Relaxed structures: Pm-3m FeRh(111) on Fm-3m Al(111)

4 cells of FeRh(111) on 9 of Al(111), with [01-1] along [10-1]; the film is strained by +0.0% and +0.0% in the plane and +0.0% along its normal. The learned potential PET-MAD placed the film on the substrate, for up to three pairs of terminations. DFT then relaxed up to 6 Å on each side of the interface, with the rest of the substrate held and the rest of the film rigid, and the same atoms of each slab alone.

The interface (54 Al, 28 Fe and 28 Rh atoms), relaxed in r2SCAN+rVV10:
110
Lattice="8.4381 0 0 -4.219 7.3076 0 0 0 38.4" pbc="T T F"
Al 1.405 0.803 6.917
Al 4.217 0.803 6.917
Al 7.03 0.803 6.917
Al -0.002 3.239 6.917
Al 2.811 3.239 6.917
Al 5.624 3.239 6.917
Al -1.408 5.675 6.917
Al 1.405 5.675 6.917
Al 4.217 5.675 6.917
Al 0.002 1.62 9.235
Al 2.814 1.62 9.235
Al 5.627 1.62 9.235
Al -1.405 4.056 9.235
Al 1.408 4.056 9.235
Al 4.221 4.056 9.235
Al -2.811 6.492 9.235
Al 0.002 6.492 9.235
Al 2.814 6.492 9.235
Al 0 0 11.532
Al 2.813 0 11.532
Al 5.625 0 11.532
Al -1.406 2.436 11.532
Al 1.406 2.436 11.532
Al 4.219 2.436 11.532
Al -2.813 4.872 11.532
Al 0 4.872 11.532
Al 2.813 4.872 11.532
Al 1.406 0.812 13.828
Al 4.219 0.812 13.828
Al 7.032 0.812 13.828
Al 0 3.248 13.828
Al 2.813 3.248 13.828
Al 5.625 3.248 13.828
Al -1.406 5.684 13.828
Al 1.406 5.684 13.828
Al 4.219 5.684 13.828
Al 0.043 1.598 15.955
Al 2.951 1.501 16.142
Al 5.604 1.543 16.103
Al -1.345 4.119 16.104
Al 1.412 4.148 16.127
Al -2.634 6.439 16.143
Al 2.736 6.447 16.128
Al 4.25 4.044 16.317
Al 0.012 6.489 17.667
Al 0.037 0.002 18.083
Al -1.337 2.395 18.095
Al 1.421 2.401 18.084
Al 4.263 2.37 18.735
Al -2.735 4.865 18.736
Al 2.821 4.866 18.71
Al 2.233 0.334 19.58
Al 6.291 0.345 19.577
Al 0.033 4.121 19.577
Rh 0.048 6.467 20.227
Rh 2.22 2.861 20.293
Rh 6.286 2.865 20.307
Rh 4.256 6.39 20.293
Fe 0.031 1.605 21.061
Fe 4.255 1.591 21.223
Fe -2.064 5.262 21.224
Fe 2.136 5.262 21.208
Rh 4.252 4.04 22.008
Rh 2.124 0.397 22.06
Rh 6.39 0.393 22.068
Rh 0.041 4.012 22.067
Fe 2.166 2.83 22.915
Fe 6.345 2.832 22.917
Fe 0.034 6.475 22.901
Fe 4.257 6.452 22.915
Rh 0.037 1.602 23.726
Rh 4.256 1.59 23.767
Rh -2.062 5.262 23.768
Rh 2.132 5.264 23.762
Fe 2.137 0.389 24.626
Fe 6.375 0.39 24.626
Fe 0.037 4.026 24.626
Fe 4.256 4.038 24.586
Rh 2.145 2.822 25.484
Rh 6.364 2.821 25.484
Rh 0.035 6.475 25.481
Rh 4.253 6.474 25.484
Fe 0.033 1.604 26.341
Fe 4.253 1.604 26.341
Fe -2.076 5.258 26.341
Fe 2.143 5.258 26.341
Rh 2.143 0.386 27.203
Rh 6.362 0.386 27.203
Rh 0.034 4.04 27.203
Rh 4.253 4.04 27.203
Fe 2.143 2.822 28.065
Fe 6.362 2.822 28.065
Fe 0.033 6.476 28.065
Fe 4.253 6.476 28.065
Rh 0.033 1.604 28.927
Rh 4.253 1.604 28.927
Rh -2.076 5.258 28.927
Rh 2.143 5.258 28.927
Fe 2.143 0.386 29.789
Fe 6.362 0.386 29.789
Fe 0.034 4.04 29.789
Fe 4.253 4.04 29.789
Rh 2.143 2.822 30.651
Rh 6.362 2.822 30.651
Rh 0.033 6.476 30.651
Rh 4.253 6.476 30.651
Fe 0.033 1.604 31.512
Fe 4.253 1.604 31.512
Fe -2.076 5.258 31.512
Fe 2.143 5.258 31.512

The strained slab of Pm-3m FeRh(111) alone (28 Fe and 28 Rh atoms), relaxed in r2SCAN+rVV10:
56
Lattice="8.4381 0 0 -4.219 7.3076 0 0 0 25.6" pbc="T T F"
Rh 2.11 2.842 7.373
Rh 6.329 2.842 7.373
Rh 0.001 6.495 7.373
Rh 4.22 6.495 7.373
Fe -0.004 1.626 8.071
Fe 4.215 1.626 8.071
Fe -2.113 5.28 8.071
Fe 2.106 5.28 8.071
Rh 2.107 0.408 8.934
Rh 6.326 0.408 8.934
Rh -0.003 4.061 8.934
Rh 4.216 4.061 8.934
Fe 2.105 2.844 9.772
Fe 6.324 2.844 9.772
Fe -0.004 6.498 9.772
Fe 4.215 6.498 9.772
Rh -0.002 1.625 10.663
Rh 4.217 1.625 10.663
Rh -2.112 5.279 10.663
Rh 2.107 5.279 10.663
Fe 2.107 0.408 11.497
Fe 6.326 0.408 11.497
Fe -0.003 4.061 11.497
Fe 4.216 4.061 11.497
Rh 2.105 2.844 12.374
Rh 6.324 2.844 12.374
Rh -0.004 6.498 12.374
Rh 4.215 6.498 12.374
Fe -0.003 1.625 13.231
Fe 4.216 1.625 13.231
Fe -2.112 5.279 13.231
Fe 2.107 5.279 13.231
Rh 2.107 0.407 14.093
Rh 6.326 0.407 14.093
Rh -0.003 4.061 14.093
Rh 4.216 4.061 14.093
Fe 2.107 2.843 14.955
Fe 6.326 2.843 14.955
Fe -0.003 6.497 14.955
Fe 4.216 6.497 14.955
Rh -0.003 1.625 15.816
Rh 4.216 1.625 15.816
Rh -2.112 5.279 15.816
Rh 2.107 5.279 15.816
Fe 2.107 0.407 16.678
Fe 6.326 0.407 16.678
Fe -0.003 4.061 16.678
Fe 4.216 4.061 16.678
Rh 2.107 2.843 17.54
Rh 6.326 2.843 17.54
Rh -0.003 6.497 17.54
Rh 4.216 6.497 17.54
Fe -0.003 1.625 18.402
Fe 4.216 1.625 18.402
Fe -2.112 5.279 18.402
Fe 2.107 5.279 18.402

The interface (54 Al, 28 Fe and 28 Rh atoms), relaxed in r2SCAN+rVV10:
110
Lattice="8.4381 0 0 -4.219 7.3076 0 0 0 38.4" pbc="T T F"
Al 1.405 0.803 6.851
Al 4.217 0.803 6.851
Al 7.03 0.803 6.851
Al -0.002 3.239 6.851
Al 2.811 3.239 6.851
Al 5.624 3.239 6.851
Al -1.408 5.675 6.851
Al 1.405 5.675 6.851
Al 4.217 5.675 6.851
Al 0.002 1.62 9.17
Al 2.814 1.62 9.17
Al 5.627 1.62 9.17
Al -1.405 4.056 9.17
Al 1.408 4.056 9.17
Al 4.221 4.056 9.17
Al -2.811 6.492 9.17
Al 0.002 6.492 9.17
Al 2.814 6.492 9.17
Al 0 0 11.466
Al 2.813 0 11.466
Al 5.625 0 11.466
Al -1.406 2.436 11.466
Al 1.406 2.436 11.466
Al 4.219 2.436 11.466
Al -2.813 4.872 11.466
Al 0 4.872 11.466
Al 2.813 4.872 11.466
Al 1.406 0.812 13.763
Al 4.219 0.812 13.763
Al 7.032 0.812 13.763
Al 0 3.248 13.763
Al 2.813 3.248 13.763
Al 5.625 3.248 13.763
Al -1.406 5.684 13.763
Al 1.406 5.684 13.763
Al 4.219 5.684 13.763
Al 2.854 1.588 15.92
Al -0.035 1.554 16.027
Al 1.46 4.123 16.037
Al 5.757 1.522 16.07
Al 4.229 4.132 16.058
Al -2.902 6.447 16.061
Al 0.185 6.446 16.078
Al -1.373 4.054 16.216
Al 2.803 6.497 17.57
Al -1.37 7.278 18.049
Al 1.465 2.384 18.055
Al 4.239 2.389 18.054
Al 5.581 4.878 18.638
Al 7.061 2.326 18.652
Al 0.093 4.871 18.653
Al 0.671 0.323 19.537
Al 5.029 0.325 19.542
Al 2.847 4.108 19.535
Fe 2.849 6.461 20.144
Fe 0.652 2.85 20.271
Fe 5.023 2.845 20.276
Fe -1.371 6.379 20.276
Rh 7.059 1.532 21.12
Rh 2.831 1.595 21.093
Rh 0.785 5.27 21.116
Rh 4.906 5.269 21.116
Fe -1.375 4.024 21.877
Fe 0.75 0.379 22.043
Fe 4.93 0.381 22.045
Fe 2.845 4.003 22.042
Rh 0.712 2.817 22.861
Rh 4.976 2.814 22.86
Rh -1.372 6.433 22.86
Rh 2.844 6.458 22.853
Fe 2.844 1.586 23.648
Fe 7.063 1.585 23.7
Fe 0.735 5.24 23.699
Fe 4.95 5.241 23.696
Rh -1.379 4.023 24.539
Rh 0.738 0.37 24.568
Rh 4.95 0.37 24.572
Rh 2.843 4.017 24.568
Fe 0.73 2.806 25.425
Fe 4.953 2.805 25.425
Fe -1.377 6.457 25.425
Fe 2.842 6.458 25.419
Rh 2.842 1.586 26.276
Rh 7.061 1.586 26.276
Rh 0.733 5.24 26.276
Rh 4.952 5.24 26.276
Fe 0.733 0.368 27.138
Fe 4.952 0.368 27.138
Fe -1.377 4.022 27.138
Fe 2.842 4.022 27.138
Rh 0.733 2.804 28
Rh 4.952 2.804 28
Rh -1.377 6.458 28
Rh 2.842 6.458 28
Fe 2.842 1.586 28.861
Fe 7.061 1.586 28.861
Fe 0.733 5.24 28.861
Fe 4.952 5.24 28.861
Rh 0.733 0.368 29.723
Rh 4.952 0.368 29.723
Rh -1.377 4.022 29.723
Rh 2.842 4.022 29.723
Fe 0.733 2.804 30.585
Fe 4.952 2.804 30.585
Fe -1.377 6.458 30.585
Fe 2.842 6.458 30.585
Rh 2.842 1.586 31.447
Rh 7.061 1.586 31.447
Rh 0.733 5.24 31.447
Rh 4.952 5.24 31.447

The strained slab of Pm-3m FeRh(111) alone (28 Fe and 28 Rh atoms), relaxed in r2SCAN+rVV10:
56
Lattice="8.4381 0 0 -4.219 7.3076 0 0 0 25.6" pbc="T T F"
Fe 0.681 2.82 7.387
Fe 4.9 2.82 7.387
Fe -1.428 6.474 7.387
Fe 2.791 6.474 7.387
Rh 2.785 1.606 8.178
Rh 7.004 1.606 8.178
Rh 0.675 5.26 8.178
Rh 4.894 5.26 8.178
Fe 0.68 0.385 8.737
Fe 4.899 0.385 8.737
Fe -1.43 4.039 8.737
Fe 2.789 4.039 8.737
Rh 0.677 2.823 9.837
Rh 4.896 2.823 9.837
Rh -1.433 6.477 9.837
Rh 2.786 6.477 9.837
Fe 2.793 1.601 10.651
Fe 7.012 1.601 10.651
Fe 0.683 5.255 10.651
Fe 4.902 5.255 10.651
Rh 0.68 0.385 11.506
Rh 4.899 0.385 11.506
Rh -1.43 4.039 11.506
Rh 2.789 4.039 11.506
Fe 0.684 2.818 12.391
Fe 4.904 2.818 12.391
Fe -1.425 6.472 12.391
Fe 2.794 6.472 12.391
Rh 2.793 1.601 13.231
Rh 7.013 1.601 13.231
Rh 0.684 5.255 13.231
Rh 4.903 5.255 13.231
Fe 0.684 0.383 14.093
Fe 4.903 0.383 14.093
Fe -1.426 4.037 14.093
Fe 2.793 4.037 14.093
Rh 0.684 2.819 14.955
Rh 4.903 2.819 14.955
Rh -1.426 6.473 14.955
Rh 2.793 6.473 14.955
Fe 2.793 1.601 15.816
Fe 7.013 1.601 15.816
Fe 0.684 5.255 15.816
Fe 4.903 5.255 15.816
Rh 0.684 0.383 16.678
Rh 4.903 0.383 16.678
Rh -1.426 4.037 16.678
Rh 2.793 4.037 16.678
Fe 0.684 2.819 17.54
Fe 4.903 2.819 17.54
Fe -1.426 6.473 17.54
Fe 2.793 6.473 17.54
Rh 2.793 1.601 18.402
Rh 7.013 1.601 18.402
Rh 0.684 5.255 18.402
Rh 4.903 5.255 18.402
